Relaxed surfaces of Sc2Zr3N4 (C2/m)

Miller indices refer to the conventional cell with roughly a = 10.7 Å, b = 3.2 Å, c = 7.9 Å, beta = 119.5°. A slab's termination, or an adsorbate's site, needn't be the most stable one. Unless it was free, the lattice is the bulk crystal's, which may come from another functional.

A (31-2) slab (20 N, 10 Sc and 15 Zr atoms), relaxed in r2SCAN:
45
Lattice="7.1812 0 0 -0.0355 7.2281 0 0 0 24.294" pbc="T T F"
N 5.001 6.519 7.447
Zr 5.649 4.464 7.535
N 2.134 0.737 7.591
Sc 4.207 1.427 7.64
N 3.582 3.638 7.563
N 0.667 5.06 7.568
Sc 1.5 2.964 7.657
Zr 2.855 5.783 7.695
Zr 0.009 7.127 7.678
N 4.287 1.481 9.815
N 1.425 2.909 9.838
N 2.816 5.784 9.843
Zr 4.985 6.548 9.788
Zr 2.156 0.741 9.891
Zr 6.467 2.109 9.921
Sc 3.534 3.61 9.88
Sc 0.738 5.075 9.903
N -0.017 7.209 9.859
Sc 0.05 0.024 12.149
Zr 4.285 1.509 12.058
Zr 1.42 2.899 12.147
N 3.564 3.647 12.12
N 0.698 5.073 12.141
Sc 2.789 5.774 12.145
N 2.141 0.725 12.153
N 6.456 2.151 12.174
Zr 5.736 4.289 12.236
Sc 2.101 0.723 14.391
Sc 6.486 2.188 14.414
Zr 3.553 3.689 14.373
Zr 0.683 5.056 14.403
N 2.821 5.817 14.435
N 0.023 0.014 14.451
N 1.414 2.888 14.456
N 5.733 4.317 14.479
Zr 5 6.478 14.506
Zr 7.165 0.014 16.599
Sc 1.339 2.834 16.637
Zr 2.794 5.899 16.616
N 2.172 0.738 16.726
N 6.438 2.16 16.731
Sc 5.813 4.371 16.654
N 0.705 5.06 16.703
Zr 4.371 1.334 16.759
N 4.984 6.506 16.847

A (101) slab (20 N, 10 Sc and 15 Zr atoms), relaxed in r2SCAN:
45
Lattice="3.2371 0 0 0 16.1664 0 0 0 24.2117" pbc="T T F"
N 1.619 4.795 7.522
N 1.619 11.28 7.534
N 1.619 14.562 7.505
Zr 0 3.363 7.624
N 1.619 8.076 7.597
Sc 0 12.859 7.639
Zr 0 15.981 7.633
Sc 0 6.532 7.652
Zr 0 9.712 7.679
N 0 0.029 9.822
N 0 3.239 9.773
N 0 6.47 9.796
Sc 1.619 8.069 9.82
N 0 9.657 9.802
Sc 1.619 1.586 9.89
Zr 1.619 4.872 9.866
Zr 1.619 11.233 9.901
Zr 1.619 14.612 9.863
Sc 0 3.227 11.996
Zr 0 0 12.106
N 1.619 1.611 12.082
N 1.619 4.779 12.088
Zr 0 6.362 12.106
Zr 0 9.805 12.106
N 1.619 11.388 12.124
N 1.619 14.556 12.13
Sc 0 12.94 12.216
Zr 1.619 1.555 14.349
Zr 1.619 4.934 14.311
Zr 1.619 11.295 14.346
Sc 1.619 14.581 14.322
N 0 6.51 14.41
Sc 1.619 8.098 14.392
N 0 9.697 14.416
N 0 12.928 14.439
N 0 16.138 14.39
Zr 0 6.455 16.533
Zr 0 0.186 16.578
Sc 0 3.308 16.572
N 1.619 8.091 16.615
Sc 0 9.635 16.56
Zr 0 12.803 16.588
N 1.619 1.605 16.706
N 1.619 4.887 16.678
N 1.619 11.371 16.689

A (001) slab (8 N, 4 Sc and 6 Zr atoms), relaxed in r2SCAN:
18
Lattice="3.2371 0 0 -1.6185 5.3544 0 0 0 27.2436" pbc="T T F"
Zr 0 2.945 7.604
N 1.619 4.304 8.157
Sc 1.619 0.39 8.832
N 0 1.923 9.456
Zr 1.619 3.383 10.248
N 0 4.861 10.85
Sc 0 0.972 11.485
N 1.619 2.363 12.246
Zr 0 3.794 12.902
Zr 1.619 1.561 14.342
N 0 2.991 14.998
Sc 1.619 4.383 15.758
N 1.619 0.493 16.393
Zr 0 1.972 16.996
N 1.619 3.431 17.788
Sc 0 4.964 18.412
N 0 1.05 19.087
Zr 1.619 2.409 19.64

A (20-1) slab (12 N, 6 Sc and 9 Zr atoms), relaxed in r2SCAN:
27
Lattice="3.2371 0 0 1.6185 6.9964 0 0 0 29.6506" pbc="T T F"
Sc 3.237 2.373 7.612
N 3.237 4.412 8.155
Zr 3.237 6.52 8.537
N 1.619 1.886 8.947
Zr 1.619 4.049 9.602
N 1.619 6.267 10.094
Zr 3.237 1.477 10.491
N 3.237 3.687 11.186
Sc 3.237 5.825 11.669
Sc 1.619 3.353 12.732
N 1.619 5.507 13.248
Zr 3.237 0.693 13.877
N 3.237 2.928 14.263
Zr 3.237 5.129 14.825
N 1.619 0.333 15.387
Zr 1.619 2.568 15.774
N 1.619 4.75 16.403
Sc 1.619 6.904 16.918
Sc 3.237 4.432 17.982
N 3.237 6.57 18.465
Zr 1.619 1.783 19.16
N 1.619 3.991 19.556
Zr 1.619 6.208 20.048
N 3.237 1.375 20.704
Zr 3.237 3.737 21.114
N 3.237 5.845 21.496
Sc 1.619 0.888 22.038

A (201) slab (16 N, 8 Sc and 12 Zr atoms), relaxed in r2SCAN:
36
Lattice="3.2371 0 0 1.6185 11.5418 0 0 0 27.0392" pbc="T T F"
Zr 3.237 1.051 7.599
N 3.237 11.182 7.753
Sc 1.619 9.619 8.237
N 3.237 8.062 8.448
Zr 1.619 6.573 8.869
N 3.237 5.005 9.117
Sc 1.619 3.454 9.356
N 3.237 1.823 9.617
Zr 1.619 0.265 10.019
Zr 3.237 8.482 10.765
N 1.619 6.918 10.971
Sc 3.237 5.369 11.271
N 1.619 3.792 11.562
Zr 3.237 2.228 11.885
N 1.619 0.644 12.235
Sc 1.619 10.616 12.655
N 3.237 9.076 12.926
Zr 1.619 7.536 13.197
Zr 1.619 4.158 13.842
N 3.237 2.617 14.113
Sc 1.619 1.078 14.385
N 1.619 11.049 14.804
Zr 3.237 9.466 15.154
N 1.619 7.902 15.477
Sc 3.237 6.324 15.768
N 1.619 4.776 16.068
Zr 3.237 3.212 16.275
Zr 1.619 11.428 17.02
N 3.237 9.87 17.422
Sc 1.619 8.24 17.683
N 3.237 6.689 17.922
Zr 1.619 5.121 18.17
N 3.237 3.632 18.592
Sc 1.619 2.074 18.802
N 3.237 0.512 19.287
Zr 3.237 10.642 19.44

A (20-5) slab (28 N, 14 Sc and 21 Zr atoms), relaxed in r2SCAN:
63
Lattice="3.2371 0 0 -1.6185 23.8433 0 0 0 29.6326" pbc="T T F"
Zr 0 4.391 7.721
N 1.619 5.615 8.495
Zr 1.619 9.69 9.119
N 0 3.121 9.26
Sc 0 6.881 9.536
N 0 10.848 10.053
Zr 1.619 4.254 10.334
N 1.619 8.185 10.589
Zr 0 14.858 10.711
Sc 0 1.674 10.812
Sc 1.619 12.028 11.1
N 0 5.513 11.269
N 1.619 15.967 11.617
N 1.619 2.651 11.848
Zr 0 9.356 11.781
N 0 13.328 12.159
Zr 1.619 20.001 12.222
Sc 1.619 6.705 12.278
Sc 0 17.181 12.711
N 1.619 10.595 12.783
Zr 0 3.863 12.948
N 0 21.111 13.094
N 0 7.804 13.411
Zr 1.619 14.491 13.367
Zr 1.619 1.296 13.625
N 1.619 18.406 13.703
Sc 0 11.812 13.801
Sc 1.619 22.295 14.227
Zr 1.619 8.975 14.45
N 0 15.735 14.397
N 0 2.464 14.694
Zr 0 19.615 14.816
N 1.619 12.921 14.939
Zr 0 6.411 15.183
N 0 23.494 15.236
Sc 1.619 16.934 15.405
Sc 1.619 3.574 15.832
N 1.619 20.823 15.929
Zr 0 14.09 16.008
N 1.619 7.582 16.222
Zr 0 0.895 16.265
N 0 18.119 16.539
Zr 1.619 11.523 16.685
N 0 4.791 16.849
Sc 0 22.048 16.922
Sc 0 8.681 17.355
Zr 1.619 19.228 17.411
N 1.619 2.058 17.473
N 0 12.735 17.785
Zr 1.619 6.03 17.852
N 1.619 23.263 18.016
N 1.619 9.873 18.364
Sc 0 3.358 18.533
Sc 1.619 13.712 18.821
Zr 1.619 0.528 18.922
N 0 7.201 19.043
Zr 0 11.132 19.299
N 1.619 4.538 19.579
Sc 1.619 8.505 20.097
N 1.619 12.265 20.373
Zr 0 5.696 20.514
N 0 9.771 21.137
Zr 1.619 10.995 21.912

A (31-1) slab (20 N, 10 Sc and 15 Zr atoms), relaxed in r2SCAN:
45
Lattice="7.1812 0 0 2.1533 6.9 0 0 0 26.6224" pbc="T T F"
Zr 7.613 4.613 7.48
N 7.674 6.63 7.753
Sc 5.628 1.924 8.123
N 5.731 4.307 8.241
Zr 5.7 6.567 8.69
N 3.618 1.909 8.798
Sc 3.692 4.193 9.03
N 3.609 6.449 9.262
Zr 1.491 1.747 9.477
Zr 8.66 6.386 9.76
N 6.46 1.781 10.118
Sc 6.441 4.035 10.46
N 6.449 6.312 10.668
Zr 4.343 1.68 10.946
N 4.337 3.964 11.142
Sc 4.367 6.233 11.441
N 2.17 1.597 11.627
Zr 2.217 3.818 11.948
Zr 7.178 1.607 12.235
N 7.217 3.834 12.554
Sc 7.17 6.073 12.832
N 5.064 1.433 13.07
Zr 5.068 3.726 13.311
N 5.071 6.019 13.553
Sc 2.965 1.379 13.79
N 2.918 3.618 14.068
Zr 2.957 5.845 14.387
Zr 7.918 3.634 14.674
N 7.965 5.855 14.995
Sc 5.768 1.219 15.181
N 5.798 3.488 15.48
Zr 5.792 5.772 15.677
N 3.686 1.14 15.955
Sc 3.695 3.417 16.162
N 3.675 5.671 16.504
Zr 1.475 1.066 16.863
Zr 8.644 5.705 17.145
N 6.526 1.003 17.36
Sc 6.443 3.259 17.593
N 6.518 5.543 17.825
Zr 4.435 0.885 17.932
N 4.404 3.145 18.381
Sc 4.507 5.528 18.499
N 2.461 0.822 18.869
Zr 2.522 2.839 19.143

A (11-1) slab (16 N, 8 Sc and 12 Zr atoms), relaxed in r2SCAN:
36
Lattice="5.5937 0 0 -0.8911 7.1257 0 0 0 26.302" pbc="T T F"
Sc 4.497 2.108 7.659
N 3.636 4.02 7.892
Zr 2.812 5.995 8.075
N 2.865 1.062 8.408
Zr 1.943 3.149 8.834
N 1.051 5.219 8.937
Zr 1.115 0.154 9.24
N -0.013 2.174 9.528
Sc 4.767 4.211 9.842
Sc 3.75 1.243 10.524
N 2.837 3.236 10.78
Zr 1.855 5.293 11.078
N 1.889 0.245 11.358
Zr 0.937 2.289 11.66
N 0.004 4.337 11.952
Zr -0.792 6.428 12.299
N 4.672 1.322 12.554
Sc 3.766 3.308 12.836
Sc 2.783 0.408 13.466
N 1.877 2.394 13.748
Zr 0.856 4.414 14.003
N 0.061 6.505 14.35
Zr 0.019 1.427 14.642
N 4.66 3.471 14.944
Zr 3.803 5.549 15.223
N 3.712 0.48 15.522
Sc 2.8 2.473 15.778
Sc 0.892 6.631 16.46
N 0.969 1.542 16.774
Zr -0.159 3.562 17.062
N 4.608 5.623 17.365
Zr 4.607 0.567 17.468
N 3.685 2.654 17.894
Zr 2.847 4.847 18.227
N 2.022 6.822 18.41
Sc 2.053 1.608 18.643
